Relaxed surfaces of CoNi3O4 (Pm-3m)

Miller indices refer to the conventional cell with roughly a = 4.2 Å. A slab's termination, or an adsorbate's site, needn't be the most stable one. Unless it was free, the lattice is the bulk crystal's, which may come from another functional.

A (100) slab with OH added as an adsorbate (4 Co, 1 H, 12 Ni and 17 O atoms, net moment 1 μB), relaxed in r2SCAN+U with the first 8 atoms held:
34
Lattice="5.9357 0 0 0 5.9538 0 0 0 20.3253" pbc="T T F"
O 5.889 0 5.749
O 2.922 2.977 5.749
O 2.923 0 5.799
Ni 1.442 1.492 5.802
Ni 4.41 1.485 5.804
O 5.891 2.977 5.798
Ni 1.441 4.462 5.804
Ni 4.409 4.469 5.802
Ni 2.934 0.001 7.865
O 1.439 1.477 7.869
O 4.428 1.476 7.871
Co 2.933 2.975 7.851
Ni 5.899 2.975 7.865
O 1.437 4.479 7.868
O 4.427 4.474 7.868
Co 5.903 5.953 7.86
O 2.941 2.977 9.935
O 2.947 0.005 9.956
Ni 1.466 1.497 9.978
Ni 4.428 1.486 9.981
O 5.903 2.973 9.953
Ni 1.459 4.466 9.96
Ni 4.416 4.458 9.973
O 5.91 5.953 10.126
O 4.491 1.434 12.05
O 1.527 1.547 12.004
Ni 5.929 2.99 12.013
O 4.375 4.41 12.005
O 1.419 4.511 11.983
Ni 2.939 5.946 12.019
Co 2.957 2.982 12.072
Co 5.923 5.953 12.129
O 0.038 5.901 13.899
H 5.369 0.622 14.236

A (100) slab with OH added as an adsorbate (4 Co, 1 H, 12 Ni and 17 O atoms, net moment 1 μB), relaxed in r2SCAN+U with the first 8 atoms held:
34
Lattice="5.9357 0 0 0 5.9538 0 0 0 20.3253" pbc="T T F"
O 5.889 0 5.749
O 2.922 2.977 5.749
O 2.923 0 5.799
Ni 1.442 1.492 5.802
Ni 4.41 1.485 5.804
O 5.891 2.977 5.798
Ni 1.441 4.462 5.804
Ni 4.409 4.469 5.802
Ni 2.931 0.001 7.86
Co 5.901 0.001 7.869
O 1.441 1.48 7.869
O 4.423 1.482 7.866
Co 2.931 2.976 7.852
Ni 5.901 2.977 7.86
O 1.441 4.474 7.866
O 4.423 4.472 7.868
O 2.937 2.975 9.943
O 2.942 0.001 9.952
Ni 1.452 1.483 9.976
Ni 4.426 1.488 9.963
O 5.906 2.977 9.952
Ni 1.454 4.469 9.966
Ni 4.428 4.469 9.964
O 5.914 0.003 10.074
O 1.467 1.483 12.034
O 4.428 1.496 12.004
Co 2.968 2.979 12.048
Ni 5.927 2.978 12.003
O 1.481 4.455 11.999
O 4.446 4.474 12.013
Ni 2.956 5.952 12.004
Co 5.914 5.943 12.261
O 5.913 5.929 14.069
H 0.587 0.597 14.479

A (100) slab with O added as an adsorbate (4 Co, 12 Ni and 17 O atoms), relaxed in r2SCAN+U with the first 8 atoms held:
33
Lattice="5.9357 0 0 0 5.9538 0 0 0 20.3253" pbc="T T F"
O 5.889 0 5.749
O 2.922 2.977 5.749
O 2.923 0 5.799
Ni 1.442 1.492 5.802
Ni 4.41 1.485 5.804
O 5.891 2.977 5.798
Ni 1.441 4.462 5.804
Ni 4.409 4.469 5.802
Co 5.896 -0.001 7.849
Ni 2.935 0.001 7.862
O 1.446 1.494 7.869
O 4.415 1.498 7.871
Co 2.932 2.975 7.861
Ni 5.9 2.976 7.87
O 1.45 4.459 7.863
O 4.416 4.455 7.869
O 2.948 0.007 9.949
Ni 1.45 1.485 9.946
O 5.902 5.949 9.933
Ni 4.435 1.498 9.999
O 2.931 2.967 10.003
O 5.92 2.964 10.033
Ni 1.452 4.466 9.968
Ni 4.423 4.452 9.953
O 1.5 1.146 12.019
O 1.442 4.546 11.978
O 4.399 4.473 12.046
Ni 3 5.875 12.014
O 4.454 1.489 12.078
Co 2.998 2.977 12.125
Co 5.839 5.933 12.067
Ni 5.889 3.149 12.161
O 1.427 2.191 13.053

A (100) slab with O added as an adsorbate (4 Co, 12 Ni and 17 O atoms, net moment 2 μB), relaxed in r2SCAN+U with the first 8 atoms held:
33
Lattice="5.9357 0 0 0 5.9538 0 0 0 20.3253" pbc="T T F"
O 5.889 0 5.749
O 2.922 2.977 5.749
O 2.923 0 5.799
Ni 1.442 1.492 5.802
Ni 4.41 1.485 5.804
O 5.891 2.977 5.798
Ni 1.441 4.462 5.804
Ni 4.409 4.469 5.802
O 1.447 1.486 7.869
O 4.418 1.488 7.867
Co 2.931 2.976 7.855
Ni 5.901 2.976 7.86
O 1.446 4.468 7.866
O 4.417 4.465 7.87
Ni 2.932 5.953 7.861
Co 5.9 5.953 7.866
O 2.941 -0.001 9.961
O 5.909 0 10.016
Ni 1.444 1.475 9.971
Ni 4.433 1.48 9.961
O 2.938 2.976 9.974
O 5.907 2.977 9.962
Ni 1.446 4.477 9.966
Ni 4.435 4.476 9.968
O 1.458 1.474 12.025
O 4.439 1.485 12.013
Co 2.965 2.972 12.049
Ni 5.927 2.974 12.007
O 1.469 4.468 12.01
O 4.452 4.473 12.031
Ni 2.959 5.952 12.009
Co 5.932 5.948 12.329
O 5.913 0.015 14.041

A (100) slab with O added as an adsorbate (4 Co, 12 Ni and 17 O atoms), relaxed in r2SCAN+U with the first 8 atoms held:
33
Lattice="5.9357 0 0 0 5.9538 0 0 0 20.3253" pbc="T T F"
O 5.889 0 5.749
O 2.922 2.977 5.749
O 2.923 0 5.799
Ni 1.442 1.492 5.802
Ni 4.41 1.485 5.804
O 5.891 2.977 5.798
Ni 1.441 4.462 5.804
Ni 4.409 4.469 5.802
Ni 2.933 0 7.862
Co 5.903 0 7.863
O 1.438 1.477 7.869
O 4.427 1.478 7.867
Co 2.932 2.977 7.852
Ni 5.9 2.977 7.863
O 1.437 4.477 7.868
O 4.428 4.476 7.866
O 2.939 0.002 9.949
O 2.944 2.982 9.937
O 5.908 2.974 9.948
Ni 1.458 1.49 9.972
Ni 4.424 1.488 9.968
Ni 1.457 4.464 9.969
Ni 4.423 4.463 9.968
O 5.907 5.953 10.146
O 1.471 1.493 12.003
O 4.432 1.481 12.001
Ni 5.913 2.972 12.009
O 4.419 4.444 11.993
O 1.459 4.463 11.993
Ni 2.951 5.941 12.008
Co 2.944 2.955 12.076
Co 5.918 5.945 12.197
O 5.91 5.939 13.79

A (100) slab with O2H added as an adsorbate (4 Co, 1 H, 12 Ni and 18 O atoms, net moment 1 μB), relaxed in r2SCAN+U with the first 8 atoms held:
35
Lattice="5.9357 0 0 0 5.9538 0 0 0 20.3253" pbc="T T F"
O 5.889 0 5.749
O 2.922 2.977 5.749
O 2.923 0 5.799
Ni 1.442 1.492 5.802
Ni 4.41 1.485 5.804
O 5.891 2.977 5.798
Ni 1.441 4.462 5.804
Ni 4.409 4.469 5.802
Ni 2.937 0 7.86
Co 5.894 0 7.852
O 1.452 1.493 7.867
O 4.411 1.498 7.869
Co 2.935 2.975 7.867
Ni 5.897 2.976 7.867
O 1.453 4.458 7.863
O 4.411 4.456 7.87
O 2.952 0.002 9.944
O 5.89 0.001 9.948
Ni 1.457 4.464 9.942
Ni 1.455 1.489 9.955
Ni 4.426 1.501 9.985
O 5.902 2.977 9.982
Ni 4.422 4.452 9.984
O 2.95 2.971 10.053
Ni 2.964 0.004 11.996
O 1.485 1.455 11.979
O 1.483 4.505 11.95
Co 5.932 5.943 12.036
O 4.434 1.507 12.06
Ni 0.044 2.984 12.099
O 4.41 4.443 12.063
Co 2.932 2.976 12.22
O 2.41 2.95 14.042
O 0.976 3.064 14.162
H 0.787 2.305 14.731

A (100) slab with O2H added as an adsorbate (4 Co, 1 H, 12 Ni and 18 O atoms, net moment 1 μB), relaxed in r2SCAN+U with the first 8 atoms held:
35
Lattice="5.9357 0 0 0 5.9538 0 0 0 20.3253" pbc="T T F"
O 5.889 0 5.749
O 2.922 2.977 5.749
O 2.923 0 5.799
Ni 1.442 1.492 5.802
Ni 4.41 1.485 5.804
O 5.891 2.977 5.798
Ni 1.441 4.462 5.804
Ni 4.409 4.469 5.802
Ni 2.932 0.001 7.865
Co 5.9 0.002 7.862
O 1.443 1.483 7.872
O 4.42 1.483 7.869
Co 2.933 2.976 7.853
Ni 5.897 2.975 7.862
O 1.441 4.473 7.864
O 4.419 4.47 7.871
O 2.939 2.978 9.948
Ni 1.456 4.464 9.949
O 2.94 0.004 9.97
O 5.904 0.004 10.045
Ni 1.457 1.492 9.98
Ni 4.423 1.483 9.978
O 5.901 2.972 9.955
Ni 4.421 4.468 9.978
O 1.496 1.532 12.044
O 4.454 1.457 12.042
Ni 5.925 2.975 12.007
O 4.424 4.443 12.043
O 1.443 4.475 11.967
Ni 2.937 5.938 12.041
Co 2.984 2.974 12.062
Co 0.004 5.922 12.135
O 0.276 5.824 14.044
H 1.663 1.073 14.293
O 1.597 0.104 14.385

A (100) slab with O2H added as an adsorbate (4 Co, 1 H, 12 Ni and 18 O atoms, net moment 1 μB), relaxed in r2SCAN+U with the first 8 atoms held:
35
Lattice="5.9357 0 0 0 5.9538 0 0 0 20.3253" pbc="T T F"
O 5.889 0 5.749
O 2.922 2.977 5.749
O 2.923 0 5.799
Ni 1.442 1.492 5.802
Ni 4.41 1.485 5.804
O 5.891 2.977 5.798
Ni 1.441 4.462 5.804
Ni 4.409 4.469 5.802
Co 5.898 0.001 7.867
O 1.445 1.482 7.865
O 4.419 1.481 7.87
Co 2.935 2.976 7.851
Ni 5.896 2.975 7.861
O 1.443 4.473 7.864
O 4.419 4.47 7.869
Ni 2.934 5.953 7.868
O 2.954 2.975 9.95
O 5.891 2.978 9.946
Ni 1.456 4.469 9.95
O 5.904 0.005 10.045
Ni 1.457 1.482 9.956
Ni 4.421 1.477 9.983
Ni 4.427 4.476 9.979
O 2.953 5.949 9.983
O 1.449 1.513 11.968
Co 2.972 2.982 12.036
Ni 5.924 2.962 11.997
O 1.463 4.419 11.952
O 4.433 1.474 12.067
O 4.478 4.493 12.067
Ni 2.892 5.95 12.102
Co 0.01 5.933 12.22
O 0.531 0.05 14.041
O 1.967 5.853 14.161
H 2.163 0.611 14.786

A (100) slab with O2H added as an adsorbate (4 Co, 1 H, 12 Ni and 18 O atoms, net moment 1 μB), relaxed in r2SCAN+U with the first 8 atoms held:
35
Lattice="5.9357 0 0 0 5.9538 0 0 0 20.3253" pbc="T T F"
O 5.889 0 5.749
O 2.922 2.977 5.749
O 2.923 0 5.799
Ni 1.442 1.492 5.802
Ni 4.41 1.485 5.804
O 5.891 2.977 5.798
Ni 1.441 4.462 5.804
Ni 4.409 4.469 5.802
Ni 2.933 0 7.864
Co 5.902 0 7.862
O 1.441 1.479 7.873
O 4.424 1.479 7.868
Co 2.933 2.975 7.852
Ni 5.899 2.974 7.863
O 1.439 4.476 7.866
O 4.424 4.472 7.869
O 2.941 2.981 9.938
O 2.938 0.005 9.961
Ni 1.462 1.493 9.986
Ni 4.423 1.484 9.973
O 5.906 2.969 9.953
Ni 1.458 4.464 9.954
Ni 4.417 4.462 9.978
O 5.906 5.952 10.089
O 4.465 1.446 12.023
Ni 5.914 2.975 12.006
O 4.393 4.417 12.021
O 1.43 4.493 11.976
Ni 2.948 5.931 12.029
O 1.513 1.537 12.053
Co 2.962 2.96 12.069
Co 0.001 5.926 12.138
O 0.031 5.927 13.967
H 1.5 1.021 14.406
O 1.329 0.067 14.48

A (100) slab with O2H added as an adsorbate (4 Co, 1 H, 12 Ni and 18 O atoms, net moment 3 μB), relaxed in r2SCAN+U with the first 8 atoms held:
35
Lattice="5.9357 0 0 0 5.9538 0 0 0 20.3253" pbc="T T F"
O 5.889 0 5.749
O 2.922 2.977 5.749
O 2.923 0 5.799
Ni 1.442 1.492 5.802
Ni 4.41 1.485 5.804
O 5.891 2.977 5.798
Ni 1.441 4.462 5.804
Ni 4.409 4.469 5.802
Ni 2.936 0 7.869
Co 5.899 0 7.86
O 1.445 1.482 7.866
O 4.421 1.48 7.871
Co 2.937 2.975 7.854
Ni 5.895 2.975 7.863
O 1.442 4.474 7.862
O 4.42 4.47 7.87
O 5.897 2.974 9.944
Ni 1.458 4.466 9.94
O 2.947 0.002 9.979
Ni 1.454 1.485 9.958
Ni 4.422 1.477 9.987
O 2.949 2.975 9.968
Ni 4.427 4.478 9.985
O 5.897 0.005 10.07
O 1.44 4.462 11.936
O 1.409 1.475 11.973
Co 2.989 2.978 12.039
Ni 5.917 2.98 12.009
O 4.495 4.499 12.044
O 4.459 1.458 12.06
Co 0.055 5.944 12.111
Ni 2.909 5.942 12.114
O 0.315 5.857 13.925
O 1.744 5.909 14.183
H 1.827 0.847 14.548

A (100) slab with O2H added as an adsorbate (4 Co, 1 H, 12 Ni and 18 O atoms, net moment 1 μB), relaxed in r2SCAN+U with the first 8 atoms held:
35
Lattice="5.9357 0 0 0 5.9538 0 0 0 20.3253" pbc="T T F"
O 5.889 0 5.749
O 2.922 2.977 5.749
O 2.923 0 5.799
Ni 1.442 1.492 5.802
Ni 4.41 1.485 5.804
O 5.891 2.977 5.798
Ni 1.441 4.462 5.804
Ni 4.409 4.469 5.802
Ni 2.935 0.001 7.866
Co 5.903 0 7.86
O 1.441 1.479 7.872
O 4.426 1.478 7.868
Co 2.935 2.975 7.852
Ni 5.898 2.974 7.863
O 1.439 4.477 7.865
O 4.425 4.473 7.869
O 2.944 2.978 9.939
O 5.904 2.971 9.948
Ni 1.462 4.465 9.948
O 2.947 0.003 9.962
Ni 1.469 1.495 9.984
Ni 4.425 1.483 9.977
Ni 4.419 4.463 9.982
O 5.907 0.003 10.1
O 4.483 1.428 12.036
O 1.527 1.549 12.03
Ni 5.927 2.976 12.003
O 4.399 4.418 12.033
O 1.418 4.501 11.958
Ni 2.941 5.936 12.047
Co 2.985 2.974 12.07
Co 0.018 5.937 12.13
O 0.126 5.914 13.948
O 1.473 0.016 14.373
H 1.612 0.975 14.44

A (100) slab with O2H added as an adsorbate (4 Co, 1 H, 12 Ni and 18 O atoms, net moment 1 μB), relaxed in r2SCAN+U with the first 8 atoms held:
35
Lattice="5.9357 0 0 0 5.9538 0 0 0 20.3253" pbc="T T F"
O 5.889 0 5.749
O 2.922 2.977 5.749
O 2.923 0 5.799
Ni 1.442 1.492 5.802
Ni 4.41 1.485 5.804
O 5.891 2.977 5.798
Ni 1.441 4.462 5.804
Ni 4.409 4.469 5.802
Ni 2.934 0 7.867
Co 5.898 0.001 7.865
O 1.444 1.482 7.864
O 4.42 1.482 7.871
Co 2.935 2.976 7.85
Ni 5.896 2.976 7.86
O 1.443 4.473 7.865
O 4.42 4.471 7.868
O 5.891 2.978 9.947
O 5.905 0.005 10.046
Ni 1.456 1.482 9.951
Ni 4.423 1.477 9.984
O 2.954 2.975 9.951
Ni 1.456 4.47 9.953
Ni 4.426 4.476 9.974
O 2.953 5.951 9.981
O 1.447 1.513 11.959
Co 2.968 2.981 12.033
Ni 5.923 2.967 11.995
O 1.462 4.423 11.962
Ni 2.889 -0.001 12.1
O 4.433 1.476 12.076
O 4.474 4.497 12.058
Co 0.003 5.934 12.222
O 0.535 0.053 14.044
O 1.967 5.896 14.179
H 2.154 0.723 14.719

A (100) slab (4 Co, 12 Ni and 16 O atoms), relaxed in r2SCAN+U with the first 8 atoms held:
32
Lattice="5.9357 0 0 0 5.9538 0 0 0 20.3253" pbc="T T F"
O 5.889 0 5.749
O 2.922 2.977 5.749
O 2.923 0 5.799
Ni 1.442 1.492 5.802
Ni 4.41 1.485 5.804
O 5.891 2.977 5.798
Ni 1.441 4.462 5.804
Ni 4.409 4.469 5.802
Ni 2.932 0 7.862
Co 5.899 0 7.854
O 1.447 1.487 7.869
O 4.415 1.49 7.87
Co 2.931 2.977 7.854
Ni 5.9 2.977 7.862
O 1.447 4.467 7.87
O 4.415 4.464 7.869
O 2.941 0 9.967
O 5.907 0 9.965
Ni 1.458 1.488 9.972
Ni 4.426 1.489 9.972
O 2.939 2.977 9.965
O 5.909 2.977 9.967
Ni 1.458 4.466 9.972
Ni 4.426 4.465 9.972
Ni 2.966 0 12.015
Ni 5.933 2.977 12.015
Co 0.007 0 12.077
O 1.476 1.488 12.058
O 4.444 1.489 12.057
Co 2.974 2.977 12.077
O 1.476 4.466 12.058
O 4.444 4.465 12.057

A (100) slab with OH added as an adsorbate (4 Co, 1 H, 12 Ni and 17 O atoms), relaxed in r2SCAN+U with the first 8 atoms held:
34
Lattice="5.9357 0 0 0 5.9538 0 0 0 20.3253" pbc="T T F"
Co 2.972 2.973 5.749
Co 0.004 5.949 5.749
O 1.476 1.488 5.769
O 4.443 1.488 5.775
Ni 5.93 2.975 5.813
O 1.476 4.465 5.775
O 4.444 4.465 5.77
Ni 2.962 5.952 5.813
O 2.941 0 7.852
O 5.905 0 7.893
Ni 1.46 1.49 7.857
Ni 4.427 1.489 7.855
O 2.941 2.979 7.882
O 5.91 2.979 7.853
Ni 1.459 4.468 7.857
Ni 4.426 4.466 7.863
O 1.461 1.5 9.932
O 4.443 1.464 9.941
O 1.425 4.494 9.944
Co 2.947 2.988 9.976
Ni 5.896 2.988 9.968
O 4.404 4.459 9.959
Ni 2.938 5.949 9.964
Co 5.888 5.945 9.995
O 2.913 0.025 11.982
O 5.926 0.024 12.027
Ni 1.451 1.492 12.016
Ni 4.41 1.488 12.024
O 2.894 2.949 12.003
O 5.915 2.951 11.986
Ni 1.459 4.457 12.025
Ni 4.409 4.455 12.27
O 4.308 4.384 14.137
H 4.918 4.978 14.59

A (100) slab with OH added as an adsorbate (4 Co, 1 H, 12 Ni and 17 O atoms), relaxed in r2SCAN+U with the first 8 atoms held:
34
Lattice="5.9357 0 0 0 5.9538 0 0 0 20.3253" pbc="T T F"
Co 2.972 2.973 5.749
Co 0.004 5.949 5.749
O 1.476 1.488 5.769
O 4.443 1.488 5.775
Ni 5.93 2.975 5.813
O 1.476 4.465 5.775
O 4.444 4.465 5.77
Ni 2.962 5.952 5.813
Ni 1.462 1.488 7.853
Ni 4.424 1.489 7.852
O 2.938 2.977 7.869
O 5.91 2.977 7.854
Ni 1.46 4.465 7.857
Ni 4.424 4.462 7.861
O 2.939 5.951 7.853
O 5.905 5.951 7.895
O 1.458 1.489 9.927
O 4.436 1.465 9.935
Co 2.948 2.984 9.975
Ni 5.898 2.984 9.967
O 1.434 4.486 9.951
O 4.411 4.461 9.952
Ni 2.941 5.944 9.971
Co 5.89 5.94 9.986
O 2.916 0.024 12.001
O 5.922 0.022 11.993
Ni 1.453 1.489 12.013
Ni 4.412 1.493 12.019
O 2.898 2.944 12.008
O 5.921 2.942 11.982
Ni 1.458 4.447 12.036
Ni 4.412 4.458 12.274
O 4.412 4.316 14.137
H 4.542 5.155 14.594

A (100) slab with O added as an adsorbate (4 Co, 12 Ni and 17 O atoms), relaxed in r2SCAN+U with the first 8 atoms held:
33
Lattice="5.9357 0 0 0 5.9538 0 0 0 20.3253" pbc="T T F"
Co 2.972 2.973 5.749
Co 0.004 5.949 5.749
O 1.476 1.488 5.769
O 4.443 1.488 5.775
Ni 5.93 2.975 5.813
O 1.476 4.465 5.775
O 4.444 4.465 5.77
Ni 2.962 5.952 5.813
O 2.941 0.01 7.866
O 5.905 0.01 7.859
Ni 1.455 1.486 7.861
Ni 4.427 1.489 7.864
O 2.939 2.968 7.855
O 5.908 2.973 7.861
Ni 1.462 4.47 7.853
Ni 4.421 4.467 7.852
Co 2.929 2.958 9.937
O 1.463 4.468 9.934
O 4.401 4.46 9.931
Ni 2.936 0.019 10.003
O 1.436 1.478 10.003
O 4.435 1.478 10.028
Ni 5.9 2.976 9.969
Co 5.897 5.945 9.951
O 5.892 3.041 11.99
Ni 1.508 4.417 12.003
Ni 4.322 4.425 12.017
O 5.888 5.532 11.984
O 2.921 0.029 12.06
Ni 1.479 1.621 12.136
O 2.916 3.006 12.059
Ni 4.37 1.641 12.155
O 5.887 0.675 12.937

A (100) slab with O added as an adsorbate (4 Co, 12 Ni and 17 O atoms, net moment 2 μB), relaxed in r2SCAN+U with the first 8 atoms held:
33
Lattice="5.9357 0 0 0 5.9538 0 0 0 20.3253" pbc="T T F"
Co 2.972 2.973 5.749
Co 0.004 5.949 5.749
O 1.476 1.488 5.769
O 4.443 1.488 5.775
Ni 5.93 2.975 5.813
O 1.476 4.465 5.775
O 4.444 4.465 5.77
Ni 2.962 5.952 5.813
Ni 1.458 1.489 7.857
Ni 4.426 1.49 7.858
O 2.944 2.985 7.864
O 5.903 2.983 7.86
Ni 1.458 4.468 7.858
Ni 4.425 4.468 7.857
O 2.945 5.951 7.859
O 5.901 5.95 7.863
Co 5.9 0.003 9.979
O 1.445 1.491 9.952
O 4.413 1.489 9.95
Co 2.93 2.976 9.977
Ni 5.9 2.978 9.956
O 1.448 4.466 9.95
Ni 2.934 5.952 9.958
O 4.419 4.463 10.054
Ni 1.444 1.489 12.033
Ni 4.411 1.483 12.029
O 2.883 2.945 12.05
O 5.849 3.02 11.978
Ni 1.444 4.464 12.029
O 2.963 5.919 11.98
O 5.93 0.038 12.057
Ni 4.411 4.461 12.088
O 4.384 4.419 13.853

A (100) slab with O added as an adsorbate (4 Co, 12 Ni and 17 O atoms, net moment 2 μB), relaxed in r2SCAN+U with the first 8 atoms held:
33
Lattice="5.9357 0 0 0 5.9538 0 0 0 20.3253" pbc="T T F"
Co 2.972 2.973 5.749
Co 0.004 5.949 5.749
O 1.476 1.488 5.769
O 4.443 1.488 5.775
Ni 5.93 2.975 5.813
O 1.476 4.465 5.775
O 4.444 4.465 5.77
Ni 2.962 5.952 5.813
Ni 1.458 1.49 7.856
Ni 4.425 1.491 7.856
O 2.94 2.981 7.865
O 5.905 2.981 7.859
Ni 1.458 4.466 7.856
Ni 4.425 4.465 7.865
O 2.943 5.953 7.86
O 5.903 5.952 7.872
O 1.444 1.486 9.942
Ni 2.933 0 9.96
Co 5.898 0 9.969
O 4.417 1.489 9.953
Co 2.94 2.984 9.981
Ni 5.895 2.981 9.967
O 1.443 4.468 9.953
O 4.415 4.473 10.011
O 2.893 0.027 11.983
O 5.924 0.03 12.023
Ni 1.446 1.499 12.016
Ni 4.406 1.475 12.021
O 5.905 2.961 12
Ni 1.447 4.46 12.016
O 2.912 2.965 12.06
Ni 4.416 4.43 12.176
O 4.463 4.892 13.88

A (100) slab with O added as an adsorbate (4 Co, 12 Ni and 17 O atoms, net moment 2 μB), relaxed in r2SCAN+U with the first 8 atoms held:
33
Lattice="5.9357 0 0 0 5.9538 0 0 0 20.3253" pbc="T T F"
Co 2.972 2.973 5.749
Co 0.004 5.949 5.749
O 1.476 1.488 5.769
O 4.443 1.488 5.775
Ni 5.93 2.975 5.813
O 1.476 4.465 5.775
O 4.444 4.465 5.77
Ni 2.962 5.952 5.813
Ni 1.459 1.489 7.853
Ni 4.426 1.489 7.855
O 2.937 2.979 7.864
O 5.904 2.978 7.857
Ni 1.46 4.462 7.855
Ni 4.426 4.463 7.864
O 5.904 5.95 7.874
O 2.946 5.95 7.858
O 1.445 1.481 9.933
O 1.453 4.465 9.944
Co 5.906 0 9.964
O 4.423 1.491 9.953
Co 2.944 2.982 9.976
Ni 5.901 2.982 9.966
O 4.432 4.477 10.008
Ni 2.943 5.95 9.96
O 2.908 0.013 11.988
O 5.934 0.033 12.002
Ni 1.458 1.493 12.008
Ni 4.418 1.474 12.018
O 2.923 2.955 12.05
O 5.917 2.956 11.999
Ni 1.452 4.458 12.015
Ni 4.4 4.426 12.185
O 4.587 4.796 13.904

A (100) slab with O2H added as an adsorbate (4 Co, 1 H, 12 Ni and 18 O atoms, net moment 1 μB), relaxed in r2SCAN+U with the first 8 atoms held:
35
Lattice="5.9357 0 0 0 5.9538 0 0 0 20.3253" pbc="T T F"
Co 2.972 2.973 5.749
Co 0.004 5.949 5.749
O 1.476 1.488 5.769
O 4.443 1.488 5.775
Ni 5.93 2.975 5.813
O 1.476 4.465 5.775
O 4.444 4.465 5.77
Ni 2.962 5.952 5.813
O 2.944 0 7.858
O 5.906 0 7.872
Ni 1.458 1.49 7.855
Ni 4.427 1.49 7.854
O 2.937 2.982 7.881
O 5.906 2.978 7.855
Ni 1.46 4.465 7.857
Ni 4.427 4.467 7.863
O 1.451 1.486 9.933
O 4.403 1.507 9.946
O 1.464 4.45 9.943
Co 2.942 2.987 9.99
Ni 5.902 2.982 9.965
O 4.421 4.468 9.979
Ni 2.938 5.948 9.97
Co 5.898 5.95 9.972
O 2.908 0.014 12.009
O 5.909 0.022 12.025
Ni 1.444 1.489 12.014
Ni 4.415 1.484 12.01
O 2.913 2.964 12.034
O 5.918 2.955 11.991
Ni 1.436 4.466 12.03
Ni 4.432 4.465 12.178
O 4.422 4.419 14.142
O 5.727 4.45 14.594
H 5.612 4.388 15.554

A (100) slab with O2H added as an adsorbate (4 Co, 1 H, 12 Ni and 18 O atoms, net moment 1 μB), relaxed in r2SCAN+U with the first 8 atoms held:
35
Lattice="5.9357 0 0 0 5.9538 0 0 0 20.3253" pbc="T T F"
Co 2.972 2.973 5.749
Co 0.004 5.949 5.749
O 1.476 1.488 5.769
O 4.443 1.488 5.775
Ni 5.93 2.975 5.813
O 1.476 4.465 5.775
O 4.444 4.465 5.77
Ni 2.962 5.952 5.813
O 2.944 0.004 7.858
O 5.91 0.004 7.877
Ni 1.46 1.493 7.855
Ni 4.425 1.497 7.856
O 2.941 2.983 7.871
O 5.908 2.983 7.856
Ni 1.462 4.468 7.857
Ni 4.428 4.469 7.864
O 1.447 1.496 9.933
O 4.407 1.511 9.945
Ni 2.938 0.004 9.969
Co 5.896 0.005 9.965
Co 2.944 2.995 9.983
Ni 5.898 2.991 9.969
O 1.461 4.463 9.951
O 4.422 4.483 9.974
O 2.905 0.03 12.009
O 5.903 0.029 11.997
Ni 1.445 1.503 12.006
Ni 4.406 1.494 12.01
O 5.913 2.969 12.004
Ni 1.448 4.471 12.022
O 2.913 2.977 12.053
Ni 4.437 4.474 12.179
O 4.437 4.625 14.138
O 5.743 4.795 14.557
H 5.634 5.134 15.459

A (100) slab with O2H added as an adsorbate (4 Co, 1 H, 12 Ni and 18 O atoms, net moment 1 μB), relaxed in r2SCAN+U with the first 8 atoms held:
35
Lattice="5.9357 0 0 0 5.9538 0 0 0 20.3253" pbc="T T F"
Co 2.972 2.973 5.749
Co 0.004 5.949 5.749
O 1.476 1.488 5.769
O 4.443 1.488 5.775
Ni 5.93 2.975 5.813
O 1.476 4.465 5.775
O 4.444 4.465 5.77
Ni 2.962 5.952 5.813
Ni 1.459 1.486 7.854
Ni 4.424 1.488 7.856
O 2.939 2.978 7.861
O 5.907 2.977 7.862
Ni 1.459 4.466 7.856
Ni 4.424 4.465 7.861
O 2.942 5.952 7.865
O 5.905 5.952 7.86
O 1.455 1.478 9.946
O 4.405 1.483 9.959
Co 2.935 2.982 9.975
Ni 5.897 2.979 9.954
O 1.454 4.475 9.959
O 4.41 4.471 9.979
Ni 2.934 5.949 9.972
Co 5.894 5.953 9.969
Ni 1.42 1.51 12.012
Ni 4.426 1.511 12.014
O 5.902 2.962 11.997
Ni 1.411 4.444 12.012
O 2.893 0.03 12.122
O 5.901 0.022 12.053
O 2.895 2.965 12.057
Ni 4.433 4.441 12.116
H 3.077 5.78 13.546
O 4.337 4.539 14.129
O 3.423 5.429 14.49
